Relaxed structures from a DFT study of Sc on Mo's site at the 1/2⟨111⟩ edge dislocation in Mo (Im-3m)

They can include metastable forms and reference structures, such as a clean host or a free molecule. Learned potentials proposed many of the starting structures, and made any amorphous part.

The defect in the dipole's cell (Mo608Sc), relaxed in PBEsol with the first 428 atoms held:
609
Lattice="39.4671 0 0 0.48 30.9928 -2.5555 0 0 7.6665" pbc="T T T"
Mo 0.737 15.525 -1.279
Mo 19.166 15.548 -1.276
Mo 3.352 15.666 -1.283
Mo 16.553 15.688 -1.271
Mo 5.978 15.79 -1.285
Mo 13.926 15.808 -1.269
Mo 8.623 15.868 -1.281
Mo 11.278 15.875 -1.274
Mo 3.249 20.169 -1.292
Mo 16.651 20.191 -1.264
Mo 5.921 20.255 -1.288
Mo 8.605 20.305 -1.281
Mo 11.294 20.31 -1.274
Mo 13.979 20.27 -1.267
Mo 19.516 24.539 -1.283
Mo 39.84 24.508 -1.276
Mo 3.116 24.606 -1.279
Mo 16.776 24.633 -1.279
Mo 5.853 24.684 -1.278
Mo 8.585 24.732 -1.278
Mo 11.314 24.739 -1.277
Mo 14.043 24.704 -1.277
Mo 22.545 28.731 -1.287
Mo 36.798 28.696 -1.271
Mo 39.632 28.833 -1.274
Mo 19.711 28.874 -1.284
Mo 2.982 28.958 -1.275
Mo 16.897 29.002 -1.282
Mo 5.782 29.067 -1.276
Mo 8.563 29.141 -1.276
Mo 14.105 29.103 -1.283
Mo 11.332 29.156 -1.281
Mo 7.921 9.15 -0.061
Mo 0.536 0.027 -0.001
Mo 17.433 0.123 -0.001
Mo 3.369 0.162 -0.002
Mo 6.193 0.287 -0.003
Mo 14.602 0.259 -0.001
Mo 8.998 0.365 -0.001
Mo 11.792 0.355 -0.001
Mo 26 4.092 0.002
Mo 28.751 4.053 -0.001
Mo 31.499 4.063 -0.003
Mo 34.255 4.121 -0.004
Mo 23.237 4.174 0.003
Mo 37.024 4.211 -0.005
Mo 0.342 4.321 -0.009
Mo 20.457 4.281 0.006
Mo 3.151 4.448 -0.015
Mo 17.654 4.41 0.012
Mo 6.005 4.602 -0.018
Mo 14.806 4.567 0.015
Mo 11.882 4.737 0
Mo 8.942 4.756 -0.001
Mo 26.061 8.509 -0.007
Mo 28.769 8.474 -0.003
Mo 31.477 8.481 0.001
Mo 34.185 8.527 0.005
Mo 23.36 8.578 -0.009
Mo 36.887 8.604 0.007
Mo 20.668 8.673 -0.008
Mo 39.581 8.703 0.005
Mo 2.783 8.817 0
Mo 17.996 8.785 -0.003
Mo 15.368 8.926 0.015
Mo 5.402 8.957 -0.021
Mo 10.372 9.237 0.008
Mo 20.845 13.179 -0.012
Mo 39.395 13.207 0.009
Mo 2.541 13.349 0.006
Mo 18.233 13.32 -0.008
Mo 5.145 13.5 0.004
Mo 15.631 13.474 -0.004
Mo 7.76 13.626 0.002
Mo 13.021 13.609 -0.001
Mo 10.391 13.67 0
Mo 2.426 17.883 -0.013
Mo 18.353 17.864 0.012
Mo 5.066 17.995 -0.012
Mo 15.719 17.981 0.014
Mo 7.724 18.072 -0.007
Mo 10.396 18.096 0.002
Mo 13.065 18.064 0.01
Mo 2.286 22.367 -0.008
Mo 15.813 22.448 0.007
Mo 18.508 22.36 0.006
Mo 4.986 22.452 -0.007
Mo 7.693 22.509 -0.004
Mo 10.401 22.529 0.001
Mo 13.109 22.507 0.004
Mo 21.483 26.634 -0.013
Mo 38.8 26.642 0.008
Mo 2.124 26.756 0.004
Mo 18.688 26.756 -0.007
Mo 4.898 26.854 0.002
Mo 7.657 26.924 0.001
Mo 10.407 26.95 0
Mo 13.156 26.926 -0.003
Mo 15.914 26.857 -0.004
Mo 30.145 30.628 -0.002
Mo 27.348 30.669 -0.003
Mo 32.944 30.681 0
Mo 24.531 30.783 -0.001
Mo 35.763 30.797 -0.001
Mo 21.696 30.924 -0.001
Mo 38.594 30.931 -0.001
Mo 12.836 9.119 0.058
Mo 4.847 6.682 1.25
Mo 7.726 6.818 1.226
Mo 30.587 1.847 1.276
Mo 25.041 1.926 1.281
Mo 27.819 1.855 1.279
Mo 33.362 1.905 1.274
Mo 22.242 2.038 1.281
Mo 36.157 2.006 1.274
Mo 38.969 2.127 1.272
Mo 19.421 2.17 1.283
Mo 2.33 2.26 1.269
Mo 16.58 2.319 1.285
Mo 5.179 2.408 1.269
Mo 8.033 2.543 1.271
Mo 13.721 2.477 1.281
Mo 10.875 2.571 1.279
Mo 25.12 6.316 1.276
Mo 27.85 6.268 1.276
Mo 30.578 6.262 1.276
Mo 33.309 6.298 1.277
Mo 22.385 6.396 1.278
Mo 36.044 6.367 1.277
Mo 19.643 6.496 1.283
Mo 38.785 6.46 1.275
Mo 2.066 6.567 1.267
Mo 16.886 6.612 1.296
Mo 14.068 6.742 1.31
Mo 11.056 6.852 1.3
Mo 22.534 10.842 1.262
Mo 38.594 10.906 1.29
Mo 1.764 11.03 1.288
Mo 19.887 10.957 1.265
Mo 17.268 11.093 1.27
Mo 4.369 11.178 1.281
Mo 14.681 11.264 1.281
Mo 6.945 11.353 1.271
Mo 12.107 11.42 1.286
Mo 9.524 11.462 1.274
Mo 1.608 15.573 1.275
Mo 17.425 15.642 1.284
Mo 4.225 15.71 1.271
Mo 6.857 15.822 1.271
Mo 14.804 15.772 1.287
Mo 9.509 15.879 1.276
Mo 12.163 15.86 1.284
Mo 1.477 20.097 1.264
Mo 4.138 20.201 1.263
Mo 14.872 20.248 1.29
Mo 17.538 20.157 1.291
Mo 6.814 20.276 1.27
Mo 9.502 20.311 1.276
Mo 12.19 20.302 1.284
Mo 1.288 24.542 1.279
Mo 4.029 24.635 1.277
Mo 17.689 24.604 1.276
Mo 6.765 24.704 1.276
Mo 9.495 24.739 1.278
Mo 12.223 24.732 1.278
Mo 14.953 24.684 1.278
Mo 23.495 28.68 1.269
Mo 37.745 28.743 1.284
Mo 20.653 28.828 1.27
Mo 1.106 28.876 1.282
Mo 3.917 28.997 1.28
Mo 17.833 28.961 1.272
Mo 6.712 29.097 1.28
Mo 12.255 29.145 1.275
Mo 15.033 29.074 1.272
Mo 9.486 29.154 1.278
Mo 37.95 4.246 2.55
Mo 1.275 4.361 2.545
Mo 4.096 4.495 2.539
Mo 6.971 4.659 2.537
Mo 26.964 8.493 2.55
Mo 21.564 8.639 2.547
Mo 24.26 8.552 2.547
Mo 6.254 9.014 2.521
Mo 8.748 9.203 2.507
Mo 19.102 13.271 2.546
Mo 3.303 17.923 2.542
Mo 5.95 18.025 2.544
Mo 3.185 22.398 2.547
Mo 5.887 22.475 2.549
Mo 19.617 26.718 2.547
Mo 1.48 0.072 2.554
Mo 18.378 0.075 2.554
Mo 4.312 0.206 2.554
Mo 15.544 0.216 2.554
Mo 7.13 0.321 2.553
Mo 12.727 0.331 2.556
Mo 9.93 0.373 2.554
Mo 24.16 4.143 2.558
Mo 26.917 4.074 2.557
Mo 29.666 4.051 2.554
Mo 32.417 4.078 2.552
Mo 35.176 4.148 2.552
Mo 21.386 4.243 2.561
Mo 18.592 4.365 2.566
Mo 15.761 4.51 2.57
Mo 12.871 4.684 2.567
Mo 9.923 4.78 2.555
Mo 29.671 8.472 2.554
Mo 32.38 8.492 2.558
Mo 35.087 8.55 2.561
Mo 37.787 8.635 2.562
Mo 1.008 8.739 2.56
Mo 18.882 8.746 2.551
Mo 3.665 8.86 2.552
Mo 16.235 8.876 2.562
Mo 13.665 9.045 2.599
Mo 11.18 9.222 2.593
Mo 0.801 13.253 2.564
Mo 3.409 13.399 2.561
Mo 16.498 13.422 2.551
Mo 6.015 13.547 2.559
Mo 13.892 13.569 2.553
Mo 8.635 13.652 2.557
Mo 11.269 13.661 2.556
Mo 16.6 17.945 2.569
Mo 13.952 18.041 2.567
Mo 8.614 18.086 2.55
Mo 11.287 18.092 2.56
Mo 16.712 22.421 2.562
Mo 8.596 22.52 2.553
Mo 11.304 22.526 2.557
Mo 14.012 22.491 2.56
Mo 39.732 26.682 2.562
Mo 3.05 26.791 2.558
Mo 16.837 26.826 2.55
Mo 5.819 26.882 2.557
Mo 8.574 26.938 2.556
Mo 11.323 26.948 2.554
Mo 14.074 26.907 2.552
Mo 28.282 30.645 2.554
Mo 31.076 30.636 2.555
Mo 25.472 30.74 2.554
Mo 33.881 30.716 2.556
Mo 36.706 30.841 2.555
Mo 22.642 30.876 2.555
Mo 39.539 30.976 2.555
Mo 28.742 1.844 3.833
Mo 25.969 1.896 3.836
Mo 31.511 1.86 3.83
Mo 34.292 1.935 3.829
Mo 23.177 1.997 3.836
Mo 37.092 2.045 3.829
Mo 20.364 2.124 3.837
Mo 0.443 2.17 3.827
Mo 3.277 2.308 3.824
Mo 17.53 2.267 3.84
Mo 14.674 2.425 3.839
Mo 6.132 2.458 3.825
Mo 8.98 2.568 3.826
Mo 11.822 2.555 3.837
Mo 26.031 6.296 3.831
Mo 28.759 6.262 3.831
Mo 31.488 6.269 3.831
Mo 34.22 6.318 3.832
Mo 23.297 6.366 3.832
Mo 36.957 6.397 3.832
Mo 0.233 6.494 3.828
Mo 20.558 6.461 3.835
Mo 2.987 6.605 3.816
Mo 17.809 6.572 3.845
Mo 5.788 6.724 3.801
Mo 8.73 6.847 3.791
Mo 36.823 10.834 3.845
Mo 20.767 10.916 3.819
Mo 39.476 10.945 3.845
Mo 18.138 11.045 3.824
Mo 2.636 11.076 3.842
Mo 5.231 11.236 3.833
Mo 15.54 11.203 3.832
Mo 7.805 11.399 3.826
Mo 12.967 11.376 3.841
Mo 10.387 11.468 3.835
Mo 2.48 15.62 3.828
Mo 18.296 15.595 3.837
Mo 15.679 15.732 3.841
Mo 5.101 15.752 3.825
Mo 7.739 15.848 3.828
Mo 13.045 15.837 3.841
Mo 10.394 15.881 3.835
Mo 2.362 20.134 3.819
Mo 18.423 20.121 3.846
Mo 5.028 20.23 3.821
Mo 15.762 20.221 3.846
Mo 7.709 20.293 3.827
Mo 10.398 20.313 3.834
Mo 13.085 20.288 3.841
Mo 2.202 24.575 3.833
Mo 18.602 24.572 3.83
Mo 4.942 24.661 3.832
Mo 7.675 24.72 3.832
Mo 10.405 24.741 3.833
Mo 13.133 24.72 3.833
Mo 15.864 24.66 3.832
Mo 35.848 28.646 3.84
Mo 21.598 28.781 3.825
Mo 38.689 28.789 3.839
Mo 2.045 28.918 3.836
Mo 18.771 28.919 3.827
Mo 4.851 29.034 3.835
Mo 15.964 29.04 3.828
Mo 7.638 29.122 3.835
Mo 13.179 29.128 3.829
Mo 10.409 29.159 3.832
Mo 15.018 6.695 3.86
Mo 12.106 6.833 3.881
Mo 19.324 0.027 5.11
Mo 2.425 0.117 5.11
Mo 5.254 0.248 5.109
Mo 16.488 0.17 5.109
Mo 8.065 0.348 5.109
Mo 13.663 0.298 5.111
Mo 10.86 0.369 5.109
Mo 25.081 4.116 5.113
Mo 27.834 4.061 5.111
Mo 30.582 4.054 5.108
Mo 33.335 4.097 5.107
Mo 22.313 4.207 5.115
Mo 36.099 4.179 5.106
Mo 19.526 4.322 5.119
Mo 38.878 4.283 5.103
Mo 2.211 4.403 5.099
Mo 5.047 4.546 5.093
Mo 16.71 4.458 5.126
Mo 13.843 4.626 5.127
Mo 7.948 4.712 5.099
Mo 10.895 4.772 5.108
Mo 25.16 8.528 5.103
Mo 27.866 8.482 5.106
Mo 30.574 8.474 5.11
Mo 33.283 8.508 5.114
Mo 22.462 8.607 5.102
Mo 35.988 8.576 5.117
Mo 19.774 8.708 5.104
Mo 38.685 8.668 5.117
Mo 1.898 8.776 5.114
Mo 17.114 8.829 5.112
Mo 4.54 8.907 5.101
Mo 14.512 8.981 5.139
Mo 7.095 9.082 5.061
Mo 9.574 9.234 5.087
Mo 19.972 13.224 5.099
Mo 38.521 13.163 5.121
Mo 1.672 13.3 5.119
Mo 4.277 13.45 5.115
Mo 17.365 13.37 5.104
Mo 14.762 13.523 5.107
Mo 6.886 13.59 5.114
Mo 12.146 13.64 5.111
Mo 9.513 13.667 5.112
Mo 1.55 17.84 5.099
Mo 17.478 17.906 5.124
Mo 4.184 17.96 5.098
Mo 14.837 18.013 5.123
Mo 6.836 18.051 5.101
Mo 9.504 18.094 5.109
Mo 12.177 18.081 5.118
Mo 1.388 22.334 5.103
Mo 4.085 22.426 5.103
Mo 17.611 22.392 5.118
Mo 6.79 22.494 5.105
Mo 9.499 22.527 5.11
Mo 12.207 22.519 5.113
Mo 14.913 22.471 5.117
Mo 1.196 26.72 5.116
Mo 20.548 26.677 5.101
Mo 3.974 26.824 5.113
Mo 17.761 26.792 5.105
Mo 6.739 26.905 5.112
Mo 9.491 26.947 5.111
Mo 12.239 26.94 5.108
Mo 14.993 26.884 5.107
Mo 29.214 30.631 5.111
Mo 26.411 30.701 5.109
Mo 32.009 30.654 5.112
Mo 23.587 30.829 5.11
Mo 34.821 30.755 5.111
Mo 37.65 30.886 5.111
Mo 20.75 30.972 5.11
Mo 12.011 9.179 5.168
Mo 6.746 6.771 6.35
Mo 29.665 1.842 6.388
Mo 26.895 1.872 6.391
Mo 32.435 1.88 6.385
Mo 24.11 1.959 6.391
Mo 35.223 1.969 6.385
Mo 21.304 2.08 6.392
Mo 38.03 2.085 6.383
Mo 1.385 2.214 6.382
Mo 18.477 2.218 6.394
Mo 4.227 2.357 6.38
Mo 15.628 2.372 6.396
Mo 7.084 2.505 6.384
Mo 12.77 2.521 6.391
Mo 9.927 2.575 6.386
Mo 24.209 6.34 6.387
Mo 26.94 6.28 6.386
Mo 29.668 6.26 6.387
Mo 32.398 6.281 6.387
Mo 35.132 6.341 6.387
Mo 21.472 6.427 6.389
Mo 37.871 6.428 6.387
Mo 1.149 6.53 6.381
Mo 18.727 6.533 6.397
Mo 3.913 6.644 6.367
Mo 15.956 6.653 6.412
Mo 13.098 6.794 6.433
Mo 9.837 6.851 6.375
Mo 21.649 10.878 6.373
Mo 37.71 10.868 6.401
Mo 0.888 10.987 6.401
Mo 19.011 11 6.377
Mo 3.505 11.125 6.396
Mo 16.403 11.146 6.383
Mo 6.089 11.297 6.385
Mo 13.826 11.325 6.396
Mo 8.665 11.438 6.381
Mo 11.248 11.452 6.396
Sc 29.683 19.539 -1.281
Mo 27.064 19.626 -1.283
Mo 32.304 19.607 -1.278
Mo 24.537 19.793 -1.274
Mo 34.833 19.766 -1.284
Mo 37.442 19.927 -1.29
Mo 21.926 19.953 -1.268
Mo 0.593 20.057 -1.292
Mo 19.308 20.082 -1.265
Mo 27.964 24.178 -1.34
Mo 25.058 24.305 -1.306
Mo 22.264 24.426 -1.292
Mo 37.088 24.397 -1.264
Mo 28.252 28.446 -1.284
Mo 31.096 28.435 -1.272
Mo 33.945 28.547 -1.272
Mo 25.401 28.574 -1.285
Mo 31.362 24.168 -1.218
Mo 34.288 24.28 -1.249
Mo 28.786 12.907 -0.006
Mo 31.459 12.912 0.003
Mo 26.121 12.959 -0.012
Mo 34.125 12.973 0.008
Mo 23.471 13.053 -0.014
Mo 36.769 13.079 0.011
Mo 28.795 17.306 0.016
Mo 31.436 17.348 -0.007
Mo 26.179 17.429 0.005
Mo 34.06 17.448 -0.004
Mo 23.574 17.577 0.003
Mo 36.661 17.606 -0.01
Mo 20.969 17.726 0.009
Mo 39.273 17.749 -0.01
Mo 28.892 21.828 -0.018
Mo 31.318 21.796 0.043
Mo 26.406 21.951 -0.042
Mo 33.817 21.998 0.032
Mo 23.837 22.12 -0.009
Mo 36.406 22.14 -0.001
Mo 21.189 22.253 0.004
Mo 39.066 22.264 -0.007
Mo 30.154 26.225 -0.001
Mo 27.205 26.318 -0.016
Mo 33.111 26.349 0.019
Mo 24.312 26.489 -0.017
Mo 35.981 26.509 0.015
Mo 26.006 24.257 1.239
Mo 25.199 10.749 1.264
Mo 27.883 10.698 1.27
Mo 30.571 10.686 1.276
Mo 33.258 10.725 1.285
Mo 35.935 10.8 1.289
Mo 27.912 15.144 1.265
Mo 30.57 15.114 1.282
Mo 25.267 15.226 1.266
Mo 33.215 15.177 1.287
Mo 35.848 15.291 1.283
Mo 22.646 15.356 1.271
Mo 38.463 15.431 1.279
Mo 20.035 15.499 1.277
Mo 30.562 19.538 1.304
Mo 27.971 19.579 1.279
Mo 25.39 19.733 1.286
Mo 33.128 19.651 1.277
Mo 35.7 19.825 1.268
Mo 22.804 19.904 1.282
Mo 20.182 20.041 1.291
Mo 38.308 19.972 1.266
Mo 29.012 24.16 1.261
Mo 32.356 24.186 1.331
Mo 35.231 24.323 1.304
Mo 23.187 24.386 1.258
Mo 38.008 24.435 1.286
Mo 20.43 24.503 1.271
Mo 29.199 28.431 1.274
Mo 26.353 28.523 1.272
Mo 32.044 28.462 1.282
Mo 34.898 28.596 1.285
Mo 27.004 12.928 2.545
Mo 24.351 13.017 2.54
Mo 21.718 13.134 2.542
Mo 32.32 17.368 2.546
Mo 34.928 17.503 2.547
Mo 37.532 17.655 2.546
Mo 0.676 17.796 2.544
Mo 29.693 21.776 2.547
Mo 27.227 21.887 2.499
Mo 24.7 22.072 2.54
Mo 0.491 22.299 2.548
Mo 25.267 26.432 2.538
Mo 22.42 26.589 2.541
Mo 29.677 12.907 2.553
Mo 32.351 12.923 2.56
Mo 35.007 13.006 2.566
Mo 37.647 13.12 2.566
Mo 29.681 17.322 2.553
Mo 27.043 17.381 2.56
Mo 24.439 17.524 2.56
Mo 21.837 17.678 2.562
Mo 19.227 17.819 2.566
Mo 32.151 21.863 2.61
Mo 34.67 22.046 2.571
Mo 22.074 22.213 2.557
Mo 37.29 22.185 2.552
Mo 19.405 22.326 2.561
Mo 28.194 26.268 2.558
Mo 31.14 26.254 2.552
Mo 34.075 26.403 2.573
Mo 36.926 26.555 2.569
Mo 26.093 10.729 3.82
Mo 28.779 10.687 3.829
Mo 31.467 10.696 3.835
Mo 34.154 10.744 3.843
Mo 23.42 10.807 3.818
Mo 28.787 15.116 3.823
Mo 31.446 15.138 3.84
Mo 26.145 15.188 3.819
Mo 34.094 15.213 3.841
Mo 23.516 15.308 3.824
Mo 36.72 15.337 3.837
Mo 20.905 15.451 3.831
Mo 39.334 15.478 3.833
Mo 28.805 19.545 3.801
Mo 31.397 19.567 3.827
Mo 26.241 19.672 3.83
Mo 33.98 19.708 3.822
Mo 23.668 19.852 3.841
Mo 36.565 19.878 3.826
Mo 21.06 19.998 3.843
Mo 39.186 20.016 3.818
Mo 26.977 24.205 3.783
Mo 30.283 24.16 3.843
Mo 24.117 24.348 3.807
Mo 21.346 24.465 3.824
Mo 38.926 24.472 3.838
Mo 30.15 28.429 3.835
Mo 27.304 28.479 3.828
Mo 32.993 28.5 3.837
Mo 24.446 28.627 3.824
Mo 33.333 24.233 3.874
Mo 36.164 24.359 3.853
Mo 27.895 12.916 5.102
Mo 30.568 12.905 5.111
Mo 25.232 12.982 5.098
Mo 33.235 12.952 5.117
Mo 35.889 13.041 5.121
Mo 22.593 13.093 5.096
Mo 30.566 17.301 5.09
Mo 27.926 17.358 5.113
Mo 33.185 17.412 5.101
Mo 25.305 17.467 5.111
Mo 22.707 17.629 5.119
Mo 35.793 17.555 5.104
Mo 38.4 17.702 5.1
Mo 20.097 17.773 5.12
Mo 28.059 21.814 5.058
Mo 30.488 21.821 5.116
Mo 25.555 22.025 5.08
Mo 35.53 22.093 5.119
Mo 22.958 22.167 5.111
Mo 38.174 22.226 5.105
Mo 20.297 22.291 5.116
Mo 29.182 26.231 5.112
Mo 32.133 26.297 5.125
Mo 26.229 26.375 5.092
Mo 23.364 26.54 5.095
Mo 35.032 26.458 5.127
Mo 37.865 26.6 5.122
Mo 32.971 21.922 5.155
Mo 26.986 10.71 6.379
Mo 29.675 10.686 6.386
Mo 32.364 10.707 6.392
Mo 24.31 10.78 6.373
Mo 35.043 10.773 6.4
Mo 29.678 15.111 6.386
Mo 32.337 15.146 6.397
Mo 27.022 15.155 6.375
Mo 24.392 15.266 6.379
Mo 34.971 15.251 6.395
Mo 21.775 15.403 6.384
Mo 37.592 15.384 6.391
